Relaxed point defects in BPS2Se (P-1)

Each is one defect in a periodic cell, named by the atoms that it adds and removes. Nearby atoms may have rearranged, and its site needn't be the most stable one. Unless it was free, the lattice is the bulk crystal's, which may come from another functional.

One interstitial Se atom (B10P10S20Se11, charge -3, atomic moments summing to 0.6 μB), relaxed in r2SCAN+rVV10:
51
Lattice="5.8806 -3.2728 6.9763 8.6272 5.0146 -0.0276 -6.0689 6.6182 6.9942" pbc="T T T"
P 5.651 3.411 1.012
B 2.894 1.604 1.059
S -1.172 1.676 1.717
Se 7.786 3.268 1.726
S 2.09 0.048 1.757
S 4.637 1.804 1.855
Se 1.847 3.129 1.936
S 4.882 5.121 1.942
S 1.045 5.056 4.936
S 6.447 1.551 5.086
Se 3.694 3.414 5.071
Se -2.052 3.513 5.109
Se 9.514 3.568 5.141
S 6.763 4.921 5.237
S 3.907 -0.084 5.309
S 0.73 1.63 5.308
S 3.873 6.55 5.352
Se 0.193 8.207 5.747
B 2.749 5.094 5.841
P 0.02 3.514 5.949
B 5.698 0.053 5.981
P 5.708 3.297 6.02
B -3.136 5.048 5.972
P 2.823 8.227 6.038
P 11.505 3.307 6.076
B 8.475 5.138 6.102
P 2.938 5.006 7.762
P 5.72 0.039 7.927
S 7.786 2.812 7.941
B 0.054 3.568 7.864
P -3.034 5.003 7.911
B 5.957 3.15 7.952
B 11.52 3.348 8.025
B 2.853 8.268 7.962
P 8.401 4.995 8.082
S 7.727 7.151 8.442
S 1.779 3.515 8.614
Se -0.935 5.241 8.606
S 4.902 1.754 8.714
Se 10.59 5.024 8.709
S 2.056 6.714 8.681
S 4.594 8.419 8.775
Se 5.277 4.848 8.948
Se 7.372 4.869 10.261
S 3.493 3.34 12.172
S 9.636 6.608 12.199
S 6.24 8.176 12.243
Se 0.577 4.997 12.261
S 3.48 6.77 12.392
P 2.643 5.02 13.091
B 5.287 6.73 13.051

One interstitial B atom (B11P10S20Se10, charge +3), relaxed in r2SCAN+rVV10:
51
Lattice="5.8806 -3.2728 6.9763 8.6272 5.0146 -0.0276 -6.0689 6.6182 6.9942" pbc="T T T"
B 0.257 0.479 0.8
P 5.648 3.465 0.81
B 3.017 1.744 1.044
Se 7.907 3.521 1.504
S 1.998 0.221 1.728
S -0.977 1.685 1.765
S 4.808 1.821 1.786
Se 2.051 3.406 1.787
S 4.89 5.132 1.765
S 3.535 6.545 5.122
S 0.748 1.563 5.238
Se -2.15 3.304 5.207
Se 3.676 3.361 5.213
Se 9.484 3.404 5.212
S 0.924 4.898 5.172
S 6.756 4.878 5.202
S 3.949 -0.023 5.257
S 6.594 1.51 5.253
B -3.171 4.974 5.865
B 2.681 5.035 5.928
P 2.693 8.288 5.876
P -0.071 3.308 6.049
P 11.547 3.363 5.999
B 8.513 5.06 5.972
B 5.652 0.061 6.063
P 5.738 3.293 6.065
P -3.126 4.9 7.808
B 2.792 8.324 7.808
B 11.612 3.332 7.937
P 2.71 5.099 7.87
P 8.575 5.075 7.913
P 5.848 0.225 7.982
B -0.044 3.331 7.992
B 5.79 3.369 8.013
S 1.841 6.88 8.619
Se -1.109 5.007 8.713
Se 4.774 5.022 8.737
Se 10.695 5.013 8.728
S 4.486 8.381 8.654
S 4.928 1.843 8.841
S 7.543 3.5 8.793
S 1.669 3.562 8.815
S 7.765 6.811 8.75
S 9.616 6.594 11.985
Se 6.458 5.083 12.107
S 3.607 6.56 12.131
S 6.257 8.251 12.073
S 3.617 3.243 12.186
Se 0.45 4.685 12.776
B 5.436 6.723 12.835
P 2.81 4.915 13.078

One interstitial B atom (B11P10S20Se10, charge +2, atomic moments summing to 0.5 μB), loosely relaxed in r2SCAN+rVV10:
51
Lattice="5.8806 -3.2728 6.9763 8.6272 5.0146 -0.0276 -6.0689 6.6182 6.9942" pbc="T T T"
B 0.4 0.827 0.616
P 5.726 3.343 0.895
B 2.993 1.785 1.032
S 1.869 0.329 1.627
S -0.931 1.688 1.621
Se 2.061 3.499 1.718
S 4.724 1.763 1.808
Se 7.772 3.231 1.785
S 4.972 5.089 1.77
Se 9.514 3.411 5.149
S 3.94 -0.013 5.241
S 0.766 1.585 5.223
S 6.591 1.592 5.175
Se -2.159 3.335 5.174
Se 3.697 3.383 5.163
S 0.911 4.901 5.181
S 6.786 4.934 5.191
S 3.521 6.544 5.173
B -3.196 4.953 5.935
B 2.673 5.011 5.931
B 8.551 5.063 5.94
B 5.67 0.166 6.01
P -0.094 3.307 6.041
P 5.753 3.345 6.025
P 11.566 3.347 5.984
P 2.663 8.256 5.993
P 5.845 0.292 7.943
B 11.633 3.304 7.91
P -3.177 4.86 7.874
P 2.695 5.013 7.87
P 8.607 5.064 7.882
B 2.682 8.228 7.936
B -0.079 3.304 7.985
B 5.797 3.403 7.974
S 7.553 3.505 8.746
Se 4.764 5.027 8.717
Se 10.707 4.968 8.728
S 1.802 6.719 8.675
S 7.749 6.77 8.721
S 4.434 8.334 8.715
S 4.919 1.908 8.801
S 1.659 3.446 8.769
Se -1.153 4.942 8.78
Se 6.477 5.073 12.123
S 3.704 6.584 12.133
S 9.564 6.589 12.113
S 6.325 8.229 12.138
S 3.592 3.234 12.247
Se 0.526 4.873 12.661
B 5.491 6.702 12.913
P 2.846 4.979 13.071

One interstitial P atom (B10P11S20Se10, charge +3), loosely relaxed in r2SCAN+rVV10:
51
Lattice="5.8806 -3.2728 6.9763 8.6272 5.0146 -0.0276 -6.0689 6.6182 6.9942" pbc="T T T"
P 5.741 3.347 0.925
B 2.975 1.627 0.999
S 2.105 0.081 1.748
S -1.127 1.682 1.767
S 4.734 1.735 1.758
Se 1.963 3.238 1.793
Se 7.805 3.299 1.821
S 4.89 5.062 1.755
Se 9.525 3.383 5.129
S 3.973 -0.063 5.218
S 0.788 1.53 5.219
S 6.601 1.596 5.229
Se -2.122 3.392 5.172
Se 3.67 3.37 5.196
S 0.94 4.916 5.185
S 6.73 4.958 5.34
S 3.594 6.56 5.331
B -3.149 5.066 5.936
B 5.731 0.05 5.976
P 0.013 3.277 6.033
P 11.59 3.342 6.022
B 2.684 4.982 5.998
B 8.585 5.009 5.957
P 5.696 3.229 6.098
P 2.649 8.37 6.052
P 5.638 6.658 6.983
P 5.785 0.009 7.919
P 8.611 4.931 7.888
P 2.618 5.014 7.938
P -3.058 5.067 7.872
B 5.783 3.227 8.034
B -0.047 3.312 7.972
B 11.623 3.313 7.967
B 2.676 8.291 7.984
S 7.66 6.747 8.608
S 4.533 8.351 8.6
S 4.933 1.718 8.806
S 1.694 3.373 8.788
S 7.553 3.376 8.756
Se -1.033 4.924 8.769
Se 4.75 4.891 8.807
Se 10.626 4.962 8.786
S 1.845 6.76 8.757
S 3.583 3.299 12.139
Se 6.516 5.074 12.131
Se 0.673 5.057 12.174
S 3.761 6.611 12.201
S 9.589 6.655 12.163
S 6.371 8.244 12.187
P 2.732 5.01 13.026
B 5.52 6.72 12.95

One interstitial P atom (B10P11S20Se10, charge +2, atomic moments summing to 0.6 μB), loosely relaxed in r2SCAN+rVV10:
51
Lattice="5.8806 -3.2728 6.9763 8.6272 5.0146 -0.0276 -6.0689 6.6182 6.9942" pbc="T T T"
P 5.74 3.342 0.895
B 2.975 1.61 0.991
S 4.749 1.715 1.723
Se 7.828 3.286 1.713
S 2.126 0.062 1.754
S -1.073 1.671 1.766
Se 1.988 3.236 1.793
S 4.933 5.048 1.78
S 3.374 6.565 5.014
S 6.581 1.613 5.228
Se -2.153 3.363 5.182
Se 3.667 3.394 5.18
Se 9.51 3.396 5.239
S 3.956 -0.039 5.254
S 0.77 1.53 5.265
S 0.859 4.886 5.256
S 6.742 4.966 5.362
B -3.158 5.039 5.93
B 2.659 5.035 5.918
P 2.621 8.307 5.948
B 5.73 0.068 5.987
B 8.571 5.039 6.046
P -0.044 3.238 6.106
P 5.691 3.266 6.1
P 11.598 3.345 6.052
P 5.612 6.682 7
P 5.801 0.022 7.93
P -3.046 5.039 7.866
P 2.679 5.049 7.864
B 2.683 8.26 7.888
B 5.794 3.258 8.036
B 11.661 3.299 7.991
P 8.636 4.995 7.986
B -0.021 3.252 8.051
S 4.526 8.33 8.557
S 1.774 3.403 8.716
S 1.862 6.759 8.703
S 4.957 1.734 8.811
S 7.563 3.388 8.762
Se -1.031 4.893 8.789
Se 4.774 4.919 8.804
Se 10.685 4.926 8.811
S 7.89 6.736 8.926
S 3.557 3.289 12.131
Se 6.451 5.103 12.102
Se 0.647 5.059 12.183
S 3.708 6.625 12.21
S 9.58 6.644 12.157
S 6.335 8.255 12.162
B 5.485 6.734 12.927
P 2.715 4.999 13.019

S in place of one B atom (B9P10S21Se10, charge +3), loosely relaxed in r2SCAN+rVV10:
50
Lattice="5.8806 -3.2728 6.9763 8.6272 5.0146 -0.0276 -6.0689 6.6182 6.9942" pbc="T T T"
B 2.934 1.672 1.033
P 5.727 3.354 0.952
S 2.092 0.12 1.767
S -1.117 1.736 1.825
S 4.693 1.757 1.789
Se 1.941 3.319 1.793
Se 7.793 3.314 1.828
S 4.896 5.077 1.78
S -0.036 4.57 4.775
Se 3.795 3.345 5.041
Se -2.11 3.579 5.007
S 3.935 -0.078 5.235
S 6.522 1.573 5.17
S 6.804 4.916 5.224
S 3.778 6.853 5.171
S 0.772 1.426 5.254
Se 9.514 3.308 5.25
S 2.727 5.163 5.786
B 5.694 0.046 5.983
B 8.552 4.933 6.024
B -3.189 5.143 6.001
P -0.147 3.023 6.093
P 5.834 3.31 6.06
P 11.588 3.311 6.069
P 2.678 8.467 6.057
P 5.756 0.055 7.924
P -3.113 5.038 7.936
B -0.118 3.261 8.027
B 5.774 3.299 8
B 11.635 3.325 8.009
P 8.563 4.987 7.968
B 2.774 8.369 7.996
P 2.756 5.079 8.067
S 1.769 3.356 8.56
S 1.829 6.808 8.64
S 4.836 1.802 8.66
Se -1.015 4.948 8.728
Se 4.839 5.031 8.715
S 4.535 8.415 8.72
S 7.505 3.404 8.807
Se 10.62 4.957 8.785
S 7.745 6.741 8.814
S 9.591 6.749 12.145
S 3.559 3.373 12.227
Se 6.519 5.043 12.198
Se 0.663 5.078 12.172
S 3.754 6.629 12.196
S 6.39 8.224 12.234
B 5.502 6.709 12.976
P 2.699 5.077 13.064

S in place of one B atom (B9P10S21Se10, charge +1), loosely relaxed in r2SCAN+rVV10:
50
Lattice="5.8806 -3.2728 6.9763 8.6272 5.0146 -0.0276 -6.0689 6.6182 6.9942" pbc="T T T"
P 5.727 3.374 0.946
B 2.952 1.633 0.963
S -1.127 1.726 1.749
Se 1.97 3.3 1.662
S 2.121 0.117 1.753
S 4.698 1.773 1.768
Se 7.79 3.343 1.826
S 4.881 5.101 1.755
S 0.593 4.604 4.48
S 0.662 1.485 5.131
S 3.93 -0.088 5.178
S 6.436 1.658 5.2
Se 9.484 3.333 5.172
S 6.713 4.927 5.213
Se -2.349 3.28 5.258
Se 3.591 3.366 5.287
S 3.614 6.665 5.302
P -0.16 3.289 5.808
B 5.682 0.06 5.943
B 8.506 4.991 5.923
P 11.553 3.316 6.014
B -3.189 5.011 5.97
P 5.721 3.381 6.137
S 2.458 5.151 6.14
P 2.677 8.395 6.15
B 0.016 3.384 7.81
P 5.754 0.051 7.871
P -3.09 5.034 7.904
P 8.579 5.066 7.851
B 11.611 3.348 7.956
B 5.815 3.326 8.083
B 2.789 8.345 8.091
P 2.907 5.074 8.306
Se -0.978 4.995 8.638
S 7.765 6.863 8.565
S 4.88 1.783 8.663
S 1.731 3.415 8.734
S 7.613 3.441 8.739
Se 10.626 5.001 8.716
S 4.561 8.445 8.774
S 1.943 6.82 8.882
Se 4.947 4.918 9.082
Se 0.674 5.099 12.112
S 3.55 3.24 12.156
S 3.763 6.583 12.195
S 9.528 6.681 12.208
S 6.37 8.22 12.203
Se 6.508 5 12.297
P 2.729 4.972 12.996
B 5.51 6.7 12.975

S in place of one B atom (B9P10S21Se10, charge +2, atomic moments summing to 0.7 μB), loosely relaxed in r2SCAN+rVV10:
50
Lattice="5.8806 -3.2728 6.9763 8.6272 5.0146 -0.0276 -6.0689 6.6182 6.9942" pbc="T T T"
P 5.767 3.36 0.932
B 2.952 1.687 1.042
S 4.889 5.075 1.744
S 2.118 0.146 1.802
S -1.133 1.705 1.793
S 4.728 1.766 1.763
Se 1.938 3.301 1.827
Se 7.812 3.264 1.84
S -0.045 4.595 4.788
Se -2.343 3.526 5.021
S 4.049 7.249 5.029
S 3.995 -0.089 5.187
S 0.63 1.453 5.206
S 6.613 1.558 5.241
Se 9.512 3.343 5.196
S 6.71 4.874 5.189
Se 3.662 3.115 5.285
S 2.745 5 5.884
B 5.741 0.031 5.977
P 11.59 3.324 6.024
B 8.473 4.938 5.982
B -3.227 5.193 6.034
P 2.793 8.533 6.04
P -0.263 3.083 6.059
P 5.793 3.26 6.079
P 5.771 0.022 7.918
P 8.524 4.981 7.923
B -0.152 3.246 8.009
B 5.786 3.277 8.017
B 11.625 3.323 7.962
P -3.109 5.043 7.971
P 2.723 4.988 7.994
B 2.801 8.323 7.973
Se 10.625 4.999 8.649
S 1.849 6.764 8.582
S 4.857 1.758 8.658
S 1.676 3.342 8.666
S 4.543 8.411 8.749
S 7.528 3.386 8.802
Se -1.026 4.931 8.759
Se 4.779 4.929 8.792
S 7.698 6.715 8.775
Se 0.743 5.125 12.094
Se 6.621 5.062 12.18
S 3.82 6.621 12.197
S 6.393 8.245 12.184
S 3.64 3.377 12.306
S 9.493 7.055 12.381
B 5.576 6.703 12.956
P 2.75 5.08 13.07

S in place of one P atom (B10P9S21Se10, charge +1), loosely relaxed in r2SCAN+rVV10:
50
Lattice="5.8806 -3.2728 6.9763 8.6272 5.0146 -0.0276 -6.0689 6.6182 6.9942" pbc="T T T"
P 5.719 3.374 0.921
B 2.932 1.588 0.975
S 2.085 0.078 1.743
S -1.142 1.712 1.731
S 4.645 1.82 1.824
Se 2.007 3.248 1.76
Se 7.77 3.277 1.783
S 4.926 5.126 1.767
Se 9.529 3.444 5.135
S 3.961 -0.014 5.25
S 0.752 1.596 5.213
Se -2.165 3.364 5.176
Se 3.681 3.395 5.189
S 0.919 4.919 5.216
S 6.77 4.948 5.174
S 3.535 6.563 5.236
S 6.628 1.599 5.267
B 5.736 0.068 5.907
B 8.535 5.075 5.928
P -0.11 3.312 6.04
P 5.746 3.361 6.015
P 11.57 3.353 6.006
B -3.179 4.982 5.969
B 2.683 5.03 5.972
P 2.673 8.284 6.046
S 5.758 0.073 7.908
B 5.817 3.349 7.946
B 11.586 3.387 7.938
P -3.131 4.97 7.909
P 2.685 5.01 7.914
P 8.557 5.07 7.869
B -0.094 3.301 7.981
B 2.709 8.264 7.984
S 4.905 1.876 8.705
S 1.665 3.409 8.74
S 7.562 3.449 8.705
Se 10.615 5.012 8.74
S 1.852 6.738 8.743
S 7.684 6.774 8.686
S 4.479 8.376 8.714
Se -1.078 4.937 8.771
Se 4.733 4.868 8.84
S 3.55 3.242 12.188
Se 0.635 5.022 12.225
Se 6.484 5.072 12.186
S 3.722 6.603 12.202
S 9.562 6.614 12.175
S 6.356 8.243 12.198
B 5.491 6.714 12.947
P 2.738 4.97 13.015

Se in place of one B atom (B9P10S20Se11, charge +3), relaxed in r2SCAN+rVV10:
50
Lattice="5.8806 -3.2728 6.9763 8.6272 5.0146 -0.0276 -6.0689 6.6182 6.9942" pbc="T T T"
B 2.937 1.678 1.043
P 5.73 3.359 0.956
S 2.098 0.13 1.787
S -1.121 1.741 1.83
S 4.701 1.756 1.789
Se 1.944 3.326 1.8
Se 7.796 3.309 1.834
S 4.89 5.082 1.783
S -0.083 4.549 4.747
Se 3.86 3.281 4.966
Se -2.162 3.548 5.03
S 3.831 6.956 5.113
S 3.952 -0.083 5.226
S 6.575 1.552 5.189
Se 9.53 3.311 5.238
S 6.806 4.906 5.206
S 0.756 1.429 5.255
Se 2.616 5.166 5.672
B 5.709 0.037 5.981
P 5.853 3.291 6.046
B 8.55 4.924 6.015
B -3.198 5.154 6.024
P -0.18 3.02 6.094
P 11.603 3.311 6.066
P 2.695 8.487 6.067
P 5.76 0.051 7.922
B -0.125 3.261 8.033
B 5.766 3.293 7.986
B 11.636 3.323 8.005
P -3.113 5.044 7.959
P 8.557 4.983 7.957
B 2.782 8.364 8.008
P 2.735 5.078 8.106
S 4.828 1.797 8.649
S 1.748 3.357 8.604
Se -1.017 4.944 8.745
Se 4.834 5.025 8.708
S 1.827 6.819 8.679
S 4.539 8.417 8.741
S 7.498 3.4 8.796
Se 10.621 4.964 8.765
S 7.735 6.735 8.805
S 3.573 3.369 12.248
Se 6.537 5.042 12.212
Se 0.672 5.077 12.161
S 3.767 6.618 12.205
S 9.575 6.811 12.2
S 6.396 8.222 12.227
B 5.514 6.71 12.98
P 2.703 5.071 13.072

Se in place of one B atom (B9P10S20Se11, charge +1), relaxed in r2SCAN+rVV10:
50
Lattice="5.8806 -3.2728 6.9763 8.6272 5.0146 -0.0276 -6.0689 6.6182 6.9942" pbc="T T T"
P 5.712 3.396 0.874
B 2.937 1.657 0.982
S 4.746 1.714 1.619
Se 7.768 3.4 1.75
S 4.84 5.128 1.651
S 2.088 0.146 1.775
S -1.144 1.768 1.812
Se 1.95 3.292 1.783
Se 4.229 3.233 4.393
Se 9.606 3.476 5.135
S 0.492 4.889 5.053
S 6.873 4.929 5.137
S 4.015 0.013 5.211
S 3.568 6.609 5.202
S 0.779 1.637 5.257
Se -2.303 3.32 5.255
S 6.843 1.525 5.365
P 5.839 3.283 5.88
Se 2.634 4.696 5.928
B 8.595 5.074 5.94
B 5.783 0.058 5.961
P 11.651 3.388 6.002
B -3.221 5 6.044
P -0.23 3.244 6.084
P 2.627 8.279 6.17
P 5.764 0.063 7.902
B 5.674 3.352 7.862
B 11.633 3.374 7.94
P 8.551 5.052 7.87
B -0.123 3.323 8.041
P -3.163 5.022 7.978
B 2.686 8.318 8.131
P 2.598 5.193 8.315
S 4.86 1.812 8.628
S 7.46 3.449 8.622
S 7.674 6.767 8.707
S 1.632 3.433 8.847
Se -1.099 4.948 8.825
Se 4.772 4.982 8.8
Se 10.591 4.974 8.761
S 4.468 8.439 8.825
S 1.821 6.929 9.109
S 3.513 3.228 12.215
Se 0.657 5.016 12.168
Se 6.503 5.045 12.2
S 3.763 6.564 12.155
S 6.383 8.251 12.158
S 9.512 6.594 12.274
B 5.517 6.731 12.917
P 2.708 4.986 13.018

Se in place of one B atom (B9P10S20Se11, charge +2, atomic moments summing to 0.7 μB), loosely relaxed in r2SCAN+rVV10:
50
Lattice="5.8806 -3.2728 6.9763 8.6272 5.0146 -0.0276 -6.0689 6.6182 6.9942" pbc="T T T"
P 5.736 3.361 0.946
B 2.944 1.665 1.032
S 2.101 0.132 1.795
S -1.139 1.72 1.804
S 4.718 1.745 1.754
Se 1.939 3.293 1.809
S 4.87 5.085 1.752
Se 7.781 3.292 1.857
S 0.306 4.732 4.967
Se 3.799 3.059 5.054
Se -2.276 3.473 5.115
S 3.938 7.089 5.148
S 3.989 -0.099 5.213
S 0.67 1.505 5.232
S 6.642 1.526 5.234
Se 9.526 3.374 5.184
S 6.748 4.882 5.183
Se 2.659 5.102 5.602
B 5.74 0.023 5.985
P 5.811 3.251 6.026
P 11.586 3.322 6.039
B 8.502 4.974 5.972
B -3.186 5.127 6.038
P -0.252 3.139 6.073
P 2.747 8.506 6.076
P 5.762 0.036 7.925
P 8.527 5.001 7.913
B -0.153 3.262 8.011
B 5.754 3.275 7.966
B 11.615 3.333 7.978
P -3.115 5.033 7.978
P 2.681 5.042 8.027
B 2.762 8.347 8.01
S 1.699 3.349 8.619
S 4.854 1.774 8.679
Se 4.788 4.994 8.658
Se 10.599 4.982 8.707
S 1.814 6.794 8.661
S 7.494 3.406 8.765
Se -1.044 4.92 8.809
S 7.695 6.733 8.77
S 4.509 8.424 8.774
Se 0.708 5.078 12.144
Se 6.582 5.068 12.198
S 3.79 6.609 12.204
S 6.388 8.234 12.215
S 3.617 3.342 12.272
S 9.538 6.934 12.328
B 5.54 6.707 12.971
P 2.735 5.045 13.063

Se in place of one P atom (B10P9S20Se11, charge +1), loosely relaxed in r2SCAN+rVV10:
50
Lattice="5.8806 -3.2728 6.9763 8.6272 5.0146 -0.0276 -6.0689 6.6182 6.9942" pbc="T T T"
P 5.737 3.348 0.908
B 2.967 1.588 0.996
S 2.09 0.085 1.746
S -1.244 1.586 1.835
S 4.72 1.747 1.77
Se 2.1 3.24 1.849
Se 7.784 3.277 1.775
S 4.87 5.068 1.751
Se 9.527 3.444 5.13
S 3.94 -0.014 5.24
S 0.747 1.598 5.207
Se -2.166 3.372 5.172
Se 3.683 3.39 5.192
S 0.919 4.922 5.205
S 6.765 4.946 5.17
S 3.541 6.562 5.22
S 6.635 1.609 5.254
B 5.732 0.066 5.814
B 8.532 5.076 5.923
P -0.11 3.319 6.03
P 11.566 3.341 6.013
P 5.742 3.364 6.028
B -3.174 4.991 5.967
B 2.682 5.033 5.958
P 2.675 8.283 6.029
P -3.14 4.974 7.907
P 2.682 5.019 7.9
P 8.558 5.078 7.863
Se 5.758 0.07 7.991
B -0.09 3.305 7.971
B 11.557 3.342 7.956
B 5.81 3.39 7.966
B 2.712 8.269 7.969
S 1.67 3.414 8.726
S 7.559 3.471 8.71
Se 10.609 4.988 8.734
S 1.848 6.745 8.719
S 7.688 6.783 8.681
S 4.478 8.376 8.713
S 4.866 2.015 8.819
Se -1.087 4.927 8.764
Se 4.739 4.947 8.81
S 3.556 3.255 12.195
Se 0.641 5.014 12.206
Se 6.49 5.073 12.157
S 3.724 6.604 12.203
S 9.567 6.617 12.172
S 6.353 8.242 12.191
B 5.5 6.707 12.936
P 2.739 4.979 13.028

B in place of one S atom (B11P10S19Se10, charge +1), loosely relaxed in r2SCAN+rVV10:
50
Lattice="5.8806 -3.2728 6.9763 8.6272 5.0146 -0.0276 -6.0689 6.6182 6.9942" pbc="T T T"
P 5.652 3.494 0.932
B 2.887 1.4 1.093
B 4.127 2.401 1.288
S -1.025 1.758 1.703
S 2.032 -0.072 1.802
S 4.94 5.258 1.781
Se 2.058 3.135 1.897
Se 7.632 3.148 1.913
S 4.025 -0.009 5.189
S 0.768 1.596 5.219
S 6.637 1.635 5.163
Se -2.166 3.35 5.177
Se 3.717 3.396 5.163
Se 9.564 3.445 5.156
S 0.922 4.905 5.203
S 6.787 4.965 5.195
S 3.513 6.58 5.232
B 5.799 0.114 5.917
B 2.686 5.021 5.949
B 8.556 5.075 5.936
P -0.106 3.305 6.043
P 5.783 3.35 6.009
P 11.625 3.4 5.995
B -3.198 4.934 6.013
P 2.643 8.281 6.076
P 5.805 0.12 7.85
B 11.686 3.444 7.937
P 2.722 4.98 7.888
P 8.591 5.068 7.875
B -0.063 3.292 7.986
B 5.816 3.348 7.952
P -3.15 4.872 7.951
B 2.654 8.228 8.011
S 5.006 1.803 8.733
S 1.709 3.378 8.718
S 7.58 3.444 8.701
Se 4.784 4.948 8.75
Se 10.671 5.067 8.705
S 1.824 6.674 8.719
S 7.715 6.769 8.703
Se -1.084 4.916 8.778
S 4.417 8.316 8.77
Se 0.662 5.04 12.186
Se 6.444 5.085 12.236
S 9.539 6.62 12.23
S 6.354 8.262 12.164
S 3.563 3.206 12.282
S 3.684 6.586 12.26
B 5.489 6.766 12.943
P 2.703 4.928 13.068

B in place of one S atom (B11P10S19Se10, charge +3), loosely relaxed in r2SCAN+rVV10:
50
Lattice="5.8806 -3.2728 6.9763 8.6272 5.0146 -0.0276 -6.0689 6.6182 6.9942" pbc="T T T"
B 3.78 2.861 0.637
P 5.683 3.475 0.938
B 2.74 1.418 0.956
S -1.002 1.736 1.69
Se 2.085 3.166 1.843
S 4.932 5.232 1.761
S 2.27 0.008 1.946
Se 7.609 3.115 1.98
S 3.992 0.03 5.187
S 0.783 1.577 5.231
S 6.638 1.641 5.154
Se -2.171 3.306 5.217
Se 3.726 3.403 5.171
Se 9.564 3.426 5.158
S 0.927 4.89 5.218
S 6.793 4.966 5.209
S 3.517 6.574 5.257
B 5.776 0.133 5.882
P 5.788 3.356 6.022
P 11.624 3.418 5.989
B -3.199 4.913 6.004
B 2.689 5.011 5.971
B 8.561 5.059 5.951
P -0.087 3.282 6.061
P 2.637 8.257 6.106
P 5.767 0.122 7.829
B 11.701 3.437 7.935
P -3.107 4.859 7.948
P 2.745 4.964 7.911
P 8.595 5.047 7.896
B -0.033 3.25 8.013
B 5.843 3.341 7.969
B 2.641 8.209 8.05
S 1.733 3.331 8.742
S 7.603 3.42 8.739
Se -1.026 4.928 8.745
Se 10.686 5.034 8.74
S 7.726 6.742 8.735
S 5.029 1.798 8.755
Se 4.81 4.947 8.764
S 1.859 6.643 8.791
S 4.432 8.333 8.778
Se 0.557 5.011 12.111
S 6.354 8.292 12.087
S 3.572 3.151 12.193
Se 6.445 5.086 12.215
S 9.523 6.613 12.271
S 3.59 6.649 12.75
P 2.578 4.757 12.959
B 5.7 6.815 12.975

B in place of one S atom (B11P10S19Se10, charge -1), loosely relaxed in r2SCAN+rVV10:
50
Lattice="5.8806 -3.2728 6.9763 8.6272 5.0146 -0.0276 -6.0689 6.6182 6.9942" pbc="T T T"
B 3.01 1.693 0.944
P 5.739 3.59 0.938
S -0.725 1.477 1.403
Se 2.085 3.396 1.592
S 4.753 1.939 1.739
S 5.02 5.435 1.729
S 2.176 0.185 1.767
Se 7.785 3.338 1.822
S 4.082 -0.057 5.009
S 6.581 1.678 5.127
Se 3.571 3.401 5.172
S 0.787 4.82 5.247
Se -2.243 3.304 5.282
Se 9.52 3.42 5.306
S 3.418 6.532 5.267
S 0.637 1.456 5.431
S 6.655 4.889 5.392
B 5.845 0.069 5.794
P 11.657 3.47 5.982
B -3.196 4.987 6.001
B 2.543 4.993 6.001
P 5.606 3.251 6.109
P 2.648 8.301 6.075
P -0.194 3.215 6.157
B 8.389 4.953 6.222
P 5.911 0.004 7.738
B 12.006 3.581 7.918
P -3.169 5.018 7.943
P 2.562 5.008 7.943
B 2.674 8.309 8.009
B 5.427 3.043 8.055
B -0.221 3.207 8.089
P 8.487 4.858 8.172
B 4.765 1.447 8.266
Se 3.007 0.628 8.454
S 1.776 6.794 8.729
S 7.193 3.313 8.845
S 1.542 3.438 8.826
Se 4.597 4.812 8.77
Se -1.132 4.924 8.787
S 7.508 6.721 8.762
S 4.426 8.439 8.775
Se 0.795 5.071 12.006
S 6.365 8.324 12.146
S 3.603 3.203 12.209
Se 6.464 5.138 12.243
S 3.784 6.619 12.17
S 9.551 6.616 12.182
P 2.799 4.98 12.976
B 5.527 6.833 12.961

B in place of one S atom (B11P10S19Se10, charge -3), loosely relaxed in r2SCAN+rVV10:
50
Lattice="5.8806 -3.2728 6.9763 8.6272 5.0146 -0.0276 -6.0689 6.6182 6.9942" pbc="T T T"
P 5.791 3.547 0.598
B 3.6 1.371 0.994
Se 7.91 3.906 1.171
B 5.224 1.874 1.366
S 2.362 0.072 1.704
Se 3.645 2.59 2.579
S 4.04 0.013 5.092
Se 9.502 3.479 5.059
S 0.679 1.551 5.23
Se -2.173 3.313 5.197
S 6.66 4.907 5.238
S 6.567 1.637 5.301
S 0.914 4.89 5.411
S 3.435 6.517 5.432
Se 3.592 3.372 5.545
P 11.609 3.45 5.848
B 8.446 5.026 5.926
B -3.251 4.901 5.976
B 5.728 0.078 6.056
P -0.137 3.262 6.121
P 2.506 8.278 6.055
P 5.708 3.313 6.189
B 2.637 5.022 6.324
B 11.633 3.41 7.785
P -3.3 4.826 7.918
P 8.528 4.967 7.866
P 5.958 0.061 7.981
B 2.235 8.557 7.991
B -0.092 3.178 8.052
B 5.769 3.29 8.108
P 2.595 5.147 8.262
S 10.663 1.9 8.386
Se 10.637 5.036 8.568
S 4.672 -1.428 8.715
S 4.902 1.768 8.746
S 7.586 3.343 8.745
S 7.629 6.659 8.687
S 0.764 7.51 8.694
S 4.052 8.346 8.736
S 1.622 3.306 8.825
Se -1.22 4.726 8.771
Se 4.736 4.884 8.876
S 6.246 8.37 11.833
Se 6.46 5.159 11.921
S 9.536 6.492 12.101
S 3.658 6.571 12.082
S 3.485 3.171 12.216
Se 0.699 5.043 12.314
B 5.479 6.845 12.663
P 2.817 4.979 13.139
